Relaxed structures from a DFT study of an O vacancy near the interface of amorphous HfO2 on amorphous In2O3

They can include metastable forms and reference structures, such as a clean host or a free molecule. Learned potentials proposed many of the starting structures, and made any amorphous part.

A reaction's end (HHf40In52O157, charge +1), relaxed in r2SCAN:
250
Lattice="11 0 0 0 11 0 0 0 26.2338" pbc="T T T"
O 9.615 6.957 0.246
Hf 5.45 5.471 0.303
Hf 7.984 7.957 0.256
O 0.857 0.889 0.428
O 10.87 4.501 0.44
O 7.575 0.423 0.503
In 9.681 0.143 0.593
O 3.78 6.408 0.582
In 1.706 5.604 0.707
O 2.631 3.611 0.973
O 2.252 9.79 1.083
In 0.612 2.805 1.313
In 3.72 8.392 1.27
In 5.554 0.025 1.386
O 3.695 1.238 1.586
O 6.477 7.241 1.71
O 8.751 9.209 1.73
O 9.71 1.854 1.893
In 7.84 2.961 2.031
In 10.923 8.463 1.983
O 5.659 4.589 2.09
O 1.713 7.379 2.078
H 5.746 7.649 2.239
O 6.104 1.862 2.435
In 2.048 0.245 2.513
In 4.242 3.026 2.65
O 8.361 4.894 2.731
O 1.083 4.911 2.85
O 1.227 2.019 3.218
O 0.181 10.262 3.169
O 4.317 7.622 3.282
In 7.618 9.292 3.431
In 6.664 5.858 3.5
O 5.745 10.225 3.497
In 10.184 5.365 3.581
In 2.461 6.472 3.815
O 10.203 7.486 3.769
In 10.142 1.435 3.944
O 8.142 2.27 4.086
O 3.542 4.507 4.126
In 6.388 1.041 4.55
O 7.306 7.579 4.453
O 2.722 10.631 4.503
O 4.423 2.038 4.619
In 1.582 3.631 4.593
O 10.442 3.461 4.705
In 4.322 9.109 4.829
O 8.165 10.675 4.857
In 0.868 9.671 5.125
O 2.319 8.097 5.273
O 6.48 5.006 5.429
O 9.278 5.509 5.641
O 1.351 5.607 5.557
O 10.741 0.552 5.723
In 8.34 3.609 5.692
In 9.075 7.54 5.673
In 4.81 3.75 5.815
In 3.255 0.911 6.154
O 6.718 2.4 6.283
O 5.138 10.755 6.251
O 1.868 2.585 6.381
O 10.43 8.944 6.509
O 4.685 7.951 6.611
In 9.039 10.581 6.72
In 10.837 4.98 6.994
In 2.683 6.78 6.997
O 4.232 5.243 7.221
In 6.071 6.378 7.158
O 7.65 7.915 7.166
O 9.685 3.155 7.434
In 0.385 1.618 7.53
O 4.232 2.381 7.468
O 1.916 10.915 7.602
In 6.007 1.366 7.908
In 5.726 9.362 7.911
O 1.622 5.056 8.133
O 7.437 10.767 8.104
O 10.13 6.492 8.269
O 10.168 0.149 8.434
In 3.003 3.64 8.561
O 7.331 5.157 8.584
O 1.74 7.729 8.577
In 0.414 9.305 8.611
In 8.319 7.19 9.078
O 5.983 7.654 9.098
O 4.715 10.973 9.057
O 1.535 2.192 9.354
In 8.733 3.512 9.364
In 2.678 0.37 9.628
O 6.648 2.39 9.628
In 0.741 6.09 9.708
O 9.595 8.879 9.693
O 10.486 4.389 9.985
In 8.641 10.823 10.014
O 4.079 4.224 10.185
In 6.071 4.497 10.175
O 1.374 10 10.461
O 9.354 1.826 10.643
In 5.588 0.834 10.908
O 6.682 10.01 10.862
In 0.377 2.896 11.097
O 7.95 7.312 11.172
O 3.593 7.44 11.245
In 5.701 8.012 11.165
O 7.861 4.279 11.307
O 3.607 1.167 11.363
O 0.485 7.165 11.446
O 1.697 4.738 11.54
O 5.76 5.91 11.73
In 9.713 8.278 11.814
In 2.023 8.607 11.873
In 3.683 5.429 11.97
O 9.054 10.292 12.064
In 8.301 2.602 12.443
O 6.763 1.195 12.525
O 0.964 1.596 12.745
In 7.684 5.883 12.745
O 10.246 3.69 12.88
In 0.243 5.516 12.941
In 3.038 2.261 13.073
O 4.476 3.707 13.12
O 5.85 8.66 13.202
In 7.21 10.249 13.224
In 10.513 0.002 13.325
O 0.228 9.053 13.3
O 9.52 6.799 13.406
O 3.138 9.073 13.566
O 9.285 1.571 14.025
O 7.219 3.493 14.181
O 1.623 3.921 14.227
O 3.985 6.092 14.166
O 3.655 1.009 14.612
Hf 0.129 2.663 14.613
O 6.723 6.026 14.583
O 0.789 6.428 14.749
Hf 4.541 8.096 14.725
O 8.749 9.29 14.675
Hf 5.415 4.319 14.807
In 2.252 10.423 14.842
O 0.513 0.547 15.147
Hf 10.447 8.027 15.125
O 6.9 0.351 15.151
Hf 2.444 5.51 15.527
Hf 7.943 2.204 15.618
O 9.69 3.646 15.658
O 1.205 8.818 15.736
O 3.6 3.854 15.935
O 6.193 8.43 15.858
O 3.871 9.75 16.097
Hf 4.931 0.624 16.196
O 5.906 2.604 16.262
O 9.235 6.54 16.279
O 3.358 7.18 16.348
Hf 7.153 6.829 16.452
Hf 8.076 10.063 16.478
O 9.138 0.821 16.593
O 0.887 2.452 16.614
O 5.705 5.356 16.713
O 10.045 9.366 16.904
Hf 9.395 4.743 17.293
Hf 0.091 0.749 17.388
O 1.754 5.064 17.382
Hf 2.277 8.508 17.399
O 8.042 3.233 17.478
O 6.25 10.707 17.476
O 3.656 1.168 17.626
Hf 2.575 3.116 17.638
O 7.831 8.354 17.782
O 1.533 10.404 17.869
Hf 6.244 3.987 18.008
O 0.659 7.479 18.16
O 7.647 5.615 18.267
O 4.402 3.433 18.557
O 10.609 4.447 18.793
Hf 9.895 8.597 18.8
O 8.467 10.361 18.818
O 10.073 1.525 19.038
O 1.486 1.653 18.952
Hf 6.557 9.644 19.11
O 3.153 9.007 19.244
Hf 2.913 0.134 19.356
Hf 1.22 5.808 19.373
O 5.816 7.811 19.417
O 2.118 3.867 19.636
O 3.167 6.219 19.626
O 9.056 7.169 19.934
O 4.958 10.726 19.873
Hf 0.222 2.907 20.111
O 6.118 4.468 20.1
Hf 7.126 6.387 20.242
O 10.488 9.852 20.252
Hf 8.933 0.556 20.414
Hf 4.077 3.664 20.516
O 7.192 1.764 20.573
Hf 4.021 7.636 20.567
O 0.542 7.375 20.69
O 3.638 1.687 20.795
O 7.159 10.184 21.057
O 0.278 4.884 21.191
O 1.907 10.712 21.195
O 9.557 2.457 21.332
O 8.411 5.109 21.308
Hf 5.622 0.764 21.49
O 5.484 6.644 21.604
Hf 0.84 9.056 21.737
Hf 7.438 3.454 21.832
Hf 9.895 6.486 21.829
O 1.063 2.445 21.975
O 3.199 4.712 21.98
O 7.776 7.594 22.024
O 5.367 2.828 22.138
O 2.808 8.014 22.138
O 9.288 0.068 22.363
O 4.209 10.853 22.649
Hf 2.439 1.062 22.749
O 10.013 8.481 22.653
Hf 8.019 9.517 22.889
Hf 1.316 4.408 23.015
O 6.47 4.743 23.235
Hf 10.174 1.751 23.266
O 0.594 6.393 23.256
O 6.715 0.278 23.443
O 8.181 2.704 23.505
Hf 6.561 6.748 23.465
Hf 4.434 4.375 23.61
O 0.766 0.523 23.751
O 2.978 2.8 23.784
O 6.147 8.791 23.79
O 9.122 6.198 23.876
O 1.155 8.95 23.854
O 10.754 3.593 24.01
O 4.635 6.387 24.138
Hf 2.658 7.267 24.104
Hf 4.92 10.324 24.407
O 2.528 5.192 24.461
Hf 10.519 7.741 24.658
O 3.068 0.429 24.77
O 8.559 8.835 24.809
O 9.315 1.035 24.969
Hf 7.358 1.638 25.091
O 3.506 8.903 25.079
In 9.333 4.62 25.277
Hf 1.57 10.248 25.447
O 5.385 1.042 25.52
O 4.946 3.836 25.523
O 6.924 6.458 25.554
O 1.261 7.21 25.642
In 3.508 2.212 25.859
O 7.823 3.409 26.155
O 10.765 9.403 26.195

A reaction's end (HHf40In52O157, charge +1), relaxed in r2SCAN:
250
Lattice="11 0 0 0 11 0 0 0 26.2338" pbc="T T T"
O 10.755 9.404 0.004
O 9.64 6.951 0.289
Hf 7.952 7.885 0.296
O 10.885 4.516 0.449
Hf 5.534 5.539 0.368
O 7.504 0.392 0.456
O 0.808 0.927 0.473
O 3.826 6.455 0.562
In 9.58 0.118 0.657
In 1.748 5.615 0.743
O 2.608 3.612 0.989
O 2.397 9.78 0.984
In 5.506 0.029 1.395
In 0.568 2.839 1.38
In 3.86 8.345 1.51
O 3.66 1.245 1.57
O 6.519 7.143 1.563
O 8.724 9.229 1.722
O 9.633 1.865 1.913
In 10.903 8.399 1.983
In 7.755 3.06 2.1
O 5.617 4.554 2.115
O 1.773 7.405 2.124
O 6.076 1.844 2.436
In 2.038 0.202 2.492
In 4.2 3.024 2.661
O 1.019 4.923 2.858
O 8.216 4.962 2.861
O 0.204 10.21 3.117
O 1.193 1.983 3.229
In 7.514 9.32 3.374
In 6.397 6.078 3.457
O 4.34 7.446 3.478
O 5.645 10.232 3.529
In 10.095 5.37 3.576
O 10.216 7.478 3.779
In 2.392 6.45 3.89
In 10.063 1.457 3.96
O 8.075 2.3 4.115
O 3.472 4.48 4.137
O 7.282 7.657 4.467
O 2.7 10.615 4.501
In 6.341 1.052 4.566
O 4.387 2.041 4.626
In 1.518 3.619 4.598
O 10.383 3.477 4.68
O 8.136 10.699 4.81
In 4.288 9.094 4.895
In 0.829 9.666 5.105
O 2.277 8.104 5.324
O 6.392 5.092 5.398
O 1.321 5.593 5.595
O 10.71 0.547 5.7
In 8.245 3.699 5.662
O 9.256 5.539 5.677
In 9.03 7.566 5.652
In 4.769 3.774 5.814
In 3.216 0.917 6.15
O 6.652 2.468 6.292
O 5.115 10.776 6.275
O 1.819 2.579 6.378
O 10.391 8.953 6.5
O 4.646 7.971 6.678
In 8.998 10.587 6.694
In 10.797 4.991 7.023
In 2.654 6.786 7.04
O 4.198 5.25 7.249
In 6.044 6.39 7.163
O 7.623 7.938 7.175
O 9.646 3.166 7.418
In 0.345 1.626 7.527
O 4.182 2.386 7.471
O 1.883 10.922 7.609
In 5.969 1.388 7.901
In 5.721 9.377 7.943
O 7.414 10.796 8.093
O 1.594 5.067 8.157
O 10.113 6.51 8.3
O 10.133 0.155 8.415
In 2.982 3.656 8.576
O 7.312 5.168 8.579
O 1.715 7.746 8.612
In 0.391 9.323 8.605
In 8.297 7.206 9.082
O 5.982 7.66 9.12
O 4.697 10.985 9.07
O 1.512 2.201 9.356
In 8.713 3.512 9.352
In 2.659 0.385 9.628
O 6.631 2.4 9.625
In 0.715 6.102 9.727
O 9.579 8.896 9.701
O 10.466 4.391 9.981
In 8.626 10.836 10.009
O 4.07 4.223 10.2
In 6.061 4.51 10.174
O 1.35 10.022 10.47
O 9.343 1.832 10.642
In 5.578 0.849 10.908
O 6.679 10.027 10.857
In 0.367 2.909 11.094
O 7.946 7.324 11.183
In 5.7 8.021 11.179
O 7.854 4.285 11.304
O 3.593 7.452 11.251
O 3.596 1.176 11.366
O 1.686 4.753 11.54
O 0.481 7.18 11.463
O 5.757 5.918 11.738
In 9.707 8.294 11.818
In 2.021 8.624 11.866
In 3.676 5.44 11.969
O 9.049 10.307 12.069
In 8.298 2.61 12.438
O 6.752 1.211 12.528
O 0.966 1.613 12.743
In 7.689 5.886 12.742
O 10.246 3.702 12.881
In 0.241 5.529 12.948
In 3.043 2.274 13.072
O 4.478 3.721 13.123
O 5.854 8.681 13.208
In 7.213 10.268 13.225
In 10.524 0.023 13.308
O 0.227 9.07 13.303
O 9.521 6.811 13.412
O 3.142 9.085 13.562
O 9.289 1.583 14.022
O 7.227 3.513 14.18
O 1.63 3.934 14.228
O 3.99 6.105 14.166
O 3.667 1.026 14.614
Hf 0.136 2.675 14.609
O 6.729 6.045 14.579
Hf 4.545 8.108 14.723
O 8.75 9.292 14.685
Hf 5.421 4.338 14.803
O 0.798 6.443 14.752
In 2.261 10.442 14.831
O 0.52 0.562 15.143
Hf 10.458 8.044 15.123
O 6.912 0.366 15.151
Hf 2.452 5.523 15.524
Hf 7.953 2.222 15.614
O 9.701 3.662 15.653
O 1.219 8.838 15.73
O 3.61 3.87 15.937
O 6.189 8.441 15.866
O 3.876 9.765 16.096
Hf 4.948 0.633 16.193
O 5.917 2.617 16.262
O 9.252 6.555 16.277
O 3.368 7.19 16.348
Hf 7.167 6.848 16.444
Hf 8.098 10.082 16.478
O 9.15 0.844 16.595
O 0.899 2.465 16.615
O 5.719 5.372 16.71
O 10.071 9.398 16.908
Hf 9.414 4.758 17.287
Hf 0.1 0.762 17.385
O 1.762 5.075 17.382
Hf 2.295 8.531 17.385
O 8.058 3.251 17.473
O 6.275 10.724 17.477
O 3.672 1.179 17.627
Hf 2.588 3.13 17.637
O 7.859 8.373 17.774
O 1.542 10.421 17.875
Hf 6.257 3.998 17.997
O 0.683 7.494 18.148
O 7.664 5.63 18.255
O 4.416 3.448 18.556
O 10.622 4.457 18.796
Hf 9.931 8.617 18.804
O 8.502 10.374 18.826
O 10.094 1.536 19.048
O 1.504 1.669 18.955
Hf 6.592 9.66 19.109
O 3.172 9.029 19.233
Hf 2.931 0.154 19.348
Hf 1.235 5.821 19.361
O 5.841 7.829 19.389
O 2.134 3.885 19.639
O 3.183 6.232 19.624
O 9.083 7.183 19.921
O 4.982 10.742 19.854
Hf 0.241 2.919 20.114
O 6.149 4.476 20.089
Hf 7.16 6.399 20.209
O 10.514 9.863 20.273
Hf 8.969 0.557 20.43
Hf 4.101 3.681 20.516
Hf 4.039 7.661 20.54
O 7.232 1.785 20.557
O 0.55 7.396 20.671
O 3.661 1.702 20.781
O 7.19 10.207 21.064
O 0.289 4.894 21.196
O 1.926 10.722 21.212
O 9.58 2.472 21.349
O 8.437 5.132 21.302
Hf 5.655 0.793 21.449
O 5.513 6.667 21.551
Hf 7.469 3.472 21.82
Hf 9.928 6.507 21.826
Hf 0.883 9.053 21.755
O 1.099 2.451 21.979
O 3.22 4.7 21.996
O 7.834 7.606 22.024
O 5.397 2.835 22.122
O 2.813 8.032 22.107
O 9.323 0.085 22.39
O 4.254 10.887 22.618
O 10.073 8.501 22.685
Hf 2.462 1.045 22.758
Hf 8.072 9.518 22.916
Hf 1.335 4.392 22.997
O 6.48 4.76 23.195
O 0.702 6.439 23.204
Hf 10.169 1.782 23.295
Hf 6.549 6.768 23.399
O 6.75 0.325 23.45
O 8.2 2.746 23.52
Hf 4.472 4.365 23.633
O 0.781 0.594 23.803
O 3.041 2.75 23.805
O 6.199 8.826 23.76
O 9.257 6.202 23.879
O 1.241 8.988 23.924
O 10.779 3.617 24.016
O 4.609 6.413 24.045
Hf 2.583 7.193 24.049
Hf 5.027 10.437 24.357
O 2.535 5.154 24.461
Hf 10.53 7.77 24.695
O 3.111 0.3 24.774
O 8.583 8.821 24.817
O 9.325 1.077 25.02
H 4.575 8.059 24.991
O 3.858 8.717 24.983
Hf 7.37 1.71 25.124
In 9.356 4.646 25.3
O 6.957 6.436 25.417
O 5.385 1.141 25.496
O 4.965 3.898 25.543
Hf 1.454 10.394 25.521
O 1.268 7.18 25.652
In 3.526 2.237 25.864
O 7.827 3.46 26.196

A reaction's end (HHf40In52O157, charge +1), relaxed in r2SCAN:
250
Lattice="11 0 0 0 11 0 0 0 26.2338" pbc="T T T"
O 10.903 9.424 0.03
Hf 5.44 5.599 0.22
Hf 7.922 7.924 0.267
O 9.657 7.04 0.351
H 5.496 9.681 0.411
O 0.98 0.815 0.519
O 10.835 4.502 0.459
O 3.69 6.451 0.47
In 9.733 0.118 0.622
O 7.632 0.568 0.595
In 1.658 5.631 0.765
O 2.592 3.654 0.963
O 2.733 9.813 1.099
In 0.629 2.788 1.28
In 5.609 0.324 1.354
O 6.29 7.371 1.486
O 3.719 1.335 1.575
In 3.84 8.174 1.563
O 8.701 9.254 1.694
O 9.745 1.888 1.87
In 7.87 3.022 2.039
O 5.487 4.714 2.019
In 10.832 8.396 1.971
O 1.734 7.449 2.143
In 2.075 0.233 2.474
O 6.085 2.042 2.496
In 4.172 3.136 2.644
O 8.168 4.964 2.805
O 1.005 4.98 2.865
O 0.199 10.233 3.097
O 1.248 2.028 3.213
In 7.442 9.324 3.307
O 5.578 10.267 3.29
In 6.346 6.087 3.38
In 10.053 5.368 3.534
O 4.294 7.466 3.512
O 10.187 7.471 3.77
In 10.155 1.481 3.911
In 2.305 6.487 3.917
O 8.145 2.227 4.082
O 3.45 4.533 4.148
O 7.241 7.647 4.388
In 6.314 1.065 4.535
O 2.673 10.624 4.491
O 4.356 2.064 4.601
O 10.38 3.502 4.644
In 1.511 3.65 4.596
O 7.961 10.618 4.846
In 4.239 9.12 4.897
In 0.796 9.676 5.088
O 6.377 5.092 5.348
O 2.243 8.124 5.346
In 8.249 3.675 5.611
O 1.298 5.605 5.617
In 8.979 7.568 5.601
O 10.663 0.544 5.676
O 9.228 5.537 5.656
In 4.76 3.785 5.794
In 3.193 0.935 6.124
O 6.644 2.462 6.247
O 5.089 10.756 6.179
O 1.787 2.58 6.364
O 10.347 8.949 6.466
O 4.632 7.97 6.664
In 8.96 10.588 6.66
In 10.766 5.004 7.026
In 6.034 6.378 7.136
In 2.644 6.783 7.053
O 7.598 7.921 7.142
O 4.19 5.249 7.241
O 4.174 2.389 7.445
O 9.629 3.164 7.395
In 0.321 1.62 7.519
O 1.861 10.922 7.579
In 5.965 1.402 7.88
In 5.715 9.371 7.918
O 7.384 10.798 8.065
O 1.582 5.06 8.155
O 10.098 6.508 8.315
O 10.105 0.143 8.388
In 2.967 3.645 8.571
O 7.297 5.159 8.566
O 1.694 7.742 8.61
In 0.359 9.309 8.588
O 4.685 10.986 9.016
In 8.274 7.203 9.069
O 5.977 7.656 9.104
O 1.502 2.185 9.345
In 8.701 3.502 9.344
In 2.646 0.366 9.604
O 6.621 2.394 9.607
In 0.707 6.084 9.735
O 9.556 8.891 9.691
O 10.463 4.363 9.96
In 8.611 10.826 10.002
O 4.06 4.207 10.193
In 6.05 4.505 10.166
O 1.339 10.005 10.45
O 9.328 1.817 10.63
O 6.666 10.016 10.817
In 5.573 0.831 10.886
In 0.359 2.892 11.095
O 7.935 7.312 11.175
O 3.581 7.438 11.24
In 5.69 8.011 11.168
O 3.592 1.148 11.345
O 7.843 4.27 11.297
O 1.674 4.746 11.532
O 0.469 7.17 11.461
O 5.746 5.908 11.729
In 9.696 8.28 11.816
In 2.012 8.615 11.86
In 3.668 5.424 11.972
O 9.038 10.292 12.066
In 8.291 2.596 12.439
O 6.747 1.189 12.51
O 0.965 1.596 12.741
In 7.679 5.875 12.737
O 10.242 3.684 12.876
In 0.234 5.514 12.954
In 3.047 2.24 13.065
O 4.471 3.7 13.119
O 5.851 8.674 13.195
In 7.21 10.258 13.235
O 0.226 9.054 13.302
In 10.511 10.999 13.322
O 9.513 6.796 13.408
O 3.138 9.064 13.559
O 9.288 1.569 14.022
O 7.224 3.484 14.181
O 1.624 3.922 14.227
O 3.987 6.086 14.162
O 3.669 1.003 14.615
Hf 0.14 2.655 14.613
O 6.725 6.021 14.576
Hf 4.546 8.09 14.723
O 8.76 9.288 14.685
Hf 5.421 4.313 14.806
O 0.795 6.426 14.755
In 2.263 10.416 14.841
O 0.523 0.541 15.143
Hf 10.461 8.03 15.131
O 6.915 0.349 15.156
Hf 2.452 5.503 15.529
Hf 7.96 2.204 15.623
O 9.707 3.643 15.66
O 1.223 8.813 15.743
O 3.614 3.851 15.935
O 6.201 8.42 15.851
O 3.886 9.743 16.092
Hf 4.95 0.611 16.201
O 5.925 2.599 16.268
O 9.253 6.535 16.278
O 3.371 7.173 16.346
Hf 7.172 6.827 16.447
Hf 8.098 10.062 16.488
O 9.157 0.821 16.599
O 0.911 2.44 16.616
O 5.727 5.351 16.711
O 10.069 9.367 16.913
Hf 9.421 4.741 17.3
Hf 0.114 0.741 17.394
O 1.771 5.054 17.386
Hf 2.3 8.502 17.407
O 8.067 3.231 17.482
O 6.272 10.697 17.486
O 3.685 1.156 17.636
Hf 2.598 3.108 17.644
O 7.85 8.351 17.779
O 1.556 10.396 17.88
Hf 6.269 3.983 18.006
O 0.685 7.474 18.167
O 7.67 5.613 18.266
O 4.43 3.427 18.557
O 10.635 4.433 18.8
Hf 9.931 8.596 18.813
O 8.502 10.351 18.833
O 10.106 1.514 19.048
O 1.52 1.644 18.959
Hf 6.593 9.637 19.126
O 3.189 9 19.248
Hf 2.947 0.121 19.369
Hf 1.25 5.799 19.379
O 5.856 7.803 19.434
O 2.155 3.86 19.641
O 3.19 6.231 19.616
O 9.095 7.157 19.929
O 4.995 10.707 19.894
Hf 0.26 2.895 20.122
O 6.163 4.447 20.103
Hf 7.169 6.373 20.243
O 10.526 9.841 20.273
Hf 8.981 0.538 20.435
Hf 4.123 3.631 20.521
O 7.242 1.743 20.591
Hf 4.053 7.628 20.578
O 0.578 7.371 20.701
O 3.681 1.665 20.804
O 7.204 10.172 21.08
O 0.318 4.875 21.195
O 1.958 10.69 21.216
O 8.459 5.102 21.316
O 9.607 2.44 21.351
Hf 5.668 0.739 21.513
O 5.521 6.633 21.614
Hf 7.497 3.436 21.832
Hf 9.945 6.487 21.841
Hf 0.894 9.038 21.769
O 1.109 2.418 21.984
O 3.256 4.7 21.967
O 7.834 7.59 22.024
O 5.42 2.801 22.147
O 2.846 7.985 22.157
O 9.34 0.064 22.391
O 10.062 8.481 22.677
O 4.272 10.847 22.691
Hf 2.496 1.036 22.776
Hf 8.075 9.509 22.92
Hf 1.367 4.405 23.01
O 6.519 4.724 23.208
Hf 10.257 1.726 23.284
O 0.642 6.39 23.265
O 6.786 0.265 23.48
O 8.266 2.733 23.528
Hf 6.627 6.728 23.45
Hf 4.492 4.362 23.602
O 0.841 0.499 23.789
O 3.024 2.796 23.773
O 6.221 8.768 23.832
O 9.191 6.21 23.888
O 1.201 8.933 23.892
O 10.828 3.576 24.029
Hf 2.7 7.248 24.143
O 4.724 6.367 24.206
O 2.587 5.183 24.432
Hf 4.999 10.317 24.468
Hf 10.545 7.761 24.694
O 3.137 0.445 24.816
O 8.625 8.864 24.851
O 9.388 1.032 25.005
O 3.556 8.915 25.005
Hf 7.436 1.662 25.096
In 9.344 4.594 25.235
O 5.448 1.12 25.513
O 4.965 3.874 25.525
O 7.072 6.351 25.481
Hf 1.747 10.158 25.51
O 1.275 7.206 25.668
In 3.528 2.274 25.844
O 7.861 3.419 26.163

A reaction's end (HHf40In52O157, charge +1), relaxed in r2SCAN:
250
Lattice="11 0 0 0 11 0 0 0 26.2338" pbc="T T T"
O 7.804 3.715 0.001
O 9.678 6.928 0.164
Hf 7.986 7.88 0.3
O 0.15 4.541 0.368
Hf 5.953 5.226 0.405
In 2.137 5.451 0.428
O 4.246 6.217 0.44
O 0.94 0.808 0.55
In 9.675 0.178 0.622
O 7.614 0.913 0.681
O 2.792 3.494 1.034
O 2.24 9.488 1.178
In 0.709 2.859 1.421
In 0.525 8.069 1.409
In 4.121 8.144 1.373
In 5.707 10.915 1.431
O 8.466 9.458 1.504
O 3.76 1.049 1.578
O 6.889 6.765 1.591
O 9.819 1.956 1.893
O 2.249 6.983 1.959
In 7.795 2.798 2.1
O 5.788 4.315 2.202
In 2.045 0.13 2.447
O 6.086 1.625 2.647
In 4.289 2.842 2.718
O 1.035 4.718 2.908
O 10.455 7.478 3.098
O 8.273 4.629 3.191
O 1.325 1.899 3.272
O 10.911 10.266 3.285
In 10.176 5.397 3.473
In 9.031 9.071 3.455
In 6.565 6.09 3.556
O 4.568 7.299 3.553
O 5.666 9.977 3.635
H 6.389 9.332 3.744
In 2.588 6.256 3.843
In 10.231 1.388 3.952
O 8.211 1.99 4.108
O 3.555 4.336 4.15
O 7.797 7.649 4.353
O 2.695 10.56 4.501
In 6.431 0.835 4.641
In 1.58 3.53 4.638
O 4.424 1.913 4.701
O 10.462 3.357 4.835
In 4.216 8.973 4.933
O 8.131 10.424 4.855
O 2.25 8.015 5.187
In 0.87 9.667 5.165
In 8.288 3.666 5.38
O 6.436 5.136 5.493
O 9.411 5.517 5.502
O 1.39 5.542 5.553
O 10.758 0.511 5.786
In 4.865 3.694 5.808
In 8.962 7.369 6.142
In 3.246 0.87 6.188
O 6.728 2.438 6.235
O 5.133 10.694 6.3
O 10.357 8.903 6.45
O 1.861 2.569 6.477
In 9.004 10.592 6.694
O 4.508 7.919 6.761
In 10.805 4.811 6.908
In 2.562 6.732 6.989
O 4.095 5.161 7.203
In 5.87 6.319 7.316
O 7.389 7.912 7.303
O 4.235 2.358 7.487
O 9.625 3.099 7.462
In 0.322 1.61 7.563
O 1.891 10.88 7.626
In 6.014 1.378 7.889
In 5.667 9.345 7.999
O 1.491 5.029 8.15
O 9.871 6.431 8.08
O 7.41 10.777 8.104
O 10.119 0.107 8.45
In 2.94 3.631 8.508
O 1.558 7.694 8.526
In 0.36 9.346 8.645
O 7.198 5.162 8.667
O 4.674 10.984 9.069
In 8.152 7.145 9.193
O 5.821 7.627 9.212
In 8.648 3.509 9.329
O 1.473 2.192 9.37
O 6.61 2.377 9.638
In 0.545 6.125 9.632
In 2.639 0.383 9.651
O 9.519 8.815 9.689
O 10.349 4.46 10.018
In 8.588 10.813 10.012
O 3.986 4.232 10.163
In 5.981 4.434 10.268
O 1.335 9.999 10.475
O 9.319 1.837 10.625
In 5.547 0.813 10.906
O 6.648 9.998 10.852
In 0.314 2.943 11.08
O 7.805 4.274 11.315
O 7.862 7.32 11.257
O 3.507 7.434 11.283
In 5.611 7.998 11.255
O 3.572 1.167 11.375
O 0.405 7.162 11.411
O 1.624 4.718 11.551
O 5.689 5.887 11.792
In 9.646 8.282 11.837
In 1.944 8.601 11.906
In 3.594 5.424 11.963
O 9.02 10.309 12.055
In 8.268 2.597 12.425
O 6.72 1.205 12.518
O 0.919 1.627 12.731
In 7.648 5.836 12.789
O 10.191 3.707 12.876
In 0.192 5.531 12.934
In 2.986 2.284 13.06
O 4.422 3.725 13.116
O 5.791 8.718 13.233
In 7.182 10.274 13.235
In 10.489 0.033 13.302
O 0.173 9.065 13.283
O 9.476 6.804 13.422
O 3.089 9.102 13.572
O 9.241 1.589 14.017
O 7.184 3.562 14.155
O 1.571 3.957 14.235
O 3.949 6.115 14.18
O 3.621 1.053 14.61
Hf 0.087 2.69 14.607
O 6.68 6.082 14.601
O 0.763 6.477 14.721
O 8.707 9.317 14.673
Hf 5.359 4.375 14.801
Hf 4.489 8.131 14.751
In 2.221 10.474 14.84
O 6.867 0.397 15.144
O 0.473 0.582 15.131
Hf 10.411 8.057 15.124
Hf 2.398 5.546 15.52
Hf 7.905 2.262 15.598
O 9.653 3.691 15.64
O 1.167 8.864 15.713
O 3.561 3.897 15.931
O 6.136 8.473 15.88
O 3.831 9.794 16.098
Hf 4.904 0.67 16.187
O 5.871 2.653 16.24
O 9.214 6.586 16.278
O 3.306 7.219 16.351
Hf 7.119 6.882 16.457
Hf 8.055 10.127 16.473
O 9.101 0.889 16.585
O 0.85 2.486 16.608
O 5.663 5.406 16.715
O 10.033 9.452 16.888
Hf 9.372 4.784 17.285
Hf 0.048 0.794 17.39
O 1.697 5.095 17.368
Hf 2.233 8.568 17.38
O 8.01 3.282 17.458
O 6.23 10.77 17.473
O 3.635 1.22 17.622
Hf 2.54 3.157 17.638
O 7.837 8.418 17.758
O 1.507 10.468 17.849
Hf 6.212 4.031 17.995
O 0.624 7.524 18.126
O 7.627 5.659 18.243
O 4.368 3.489 18.546
O 10.571 4.492 18.805
Hf 9.872 8.653 18.772
O 8.455 10.423 18.811
O 1.46 1.707 18.95
O 10.045 1.585 19.044
Hf 6.545 9.706 19.104
O 3.115 9.079 19.209
Hf 2.896 0.197 19.349
Hf 1.196 5.851 19.347
O 5.807 7.866 19.322
O 2.094 3.921 19.634
O 3.139 6.274 19.578
O 9.042 7.227 19.907
O 4.939 10.755 19.883
Hf 0.2 2.955 20.119
O 6.11 4.497 20.078
Hf 7.119 6.433 20.203
O 10.485 9.904 20.22
Hf 8.919 0.603 20.425
Hf 4.068 3.718 20.512
Hf 4.011 7.703 20.483
O 7.188 1.822 20.57
O 0.532 7.41 20.65
O 3.64 1.748 20.766
O 7.16 10.244 21.051
O 0.267 4.919 21.21
O 8.416 5.145 21.245
O 1.878 10.794 21.189
O 9.549 2.493 21.361
Hf 5.617 0.825 21.488
O 5.472 6.706 21.469
Hf 0.84 9.108 21.679
Hf 7.435 3.515 21.824
Hf 9.898 6.514 21.788
O 1.061 2.496 21.978
O 3.184 4.736 21.996
O 7.773 7.619 22.011
O 5.357 2.878 22.138
O 2.808 8.122 22.052
O 9.298 0.107 22.376
O 10.021 8.519 22.592
O 4.179 10.938 22.632
Hf 2.407 1.118 22.769
Hf 8.029 9.549 22.887
Hf 1.329 4.434 23.013
O 6.438 4.832 23.152
O 0.739 6.48 23.221
Hf 10.148 1.795 23.302
O 6.697 0.393 23.439
Hf 6.439 6.844 23.383
O 8.172 2.814 23.534
Hf 4.451 4.404 23.627
O 6.125 8.883 23.686
O 0.757 0.599 23.819
O 2.982 2.838 23.803
O 9.31 6.2 23.815
O 1.155 9.027 23.804
O 4.508 6.486 23.853
O 10.777 3.627 24.018
Hf 2.636 7.342 23.991
Hf 4.909 10.352 24.355
O 2.549 5.216 24.529
Hf 10.498 7.814 24.569
O 3.073 0.465 24.787
O 8.553 8.822 24.753
O 9.238 1.104 25.001
O 3.483 8.956 25.01
Hf 7.309 1.801 25.104
O 6.924 6.53 25.349
O 5.153 3.681 25.427
In 9.493 4.74 25.355
Hf 1.643 10.214 25.459
O 5.444 0.9 25.604
O 1.283 7.294 25.691
In 3.633 2.162 25.883
O 10.774 9.446 26.108
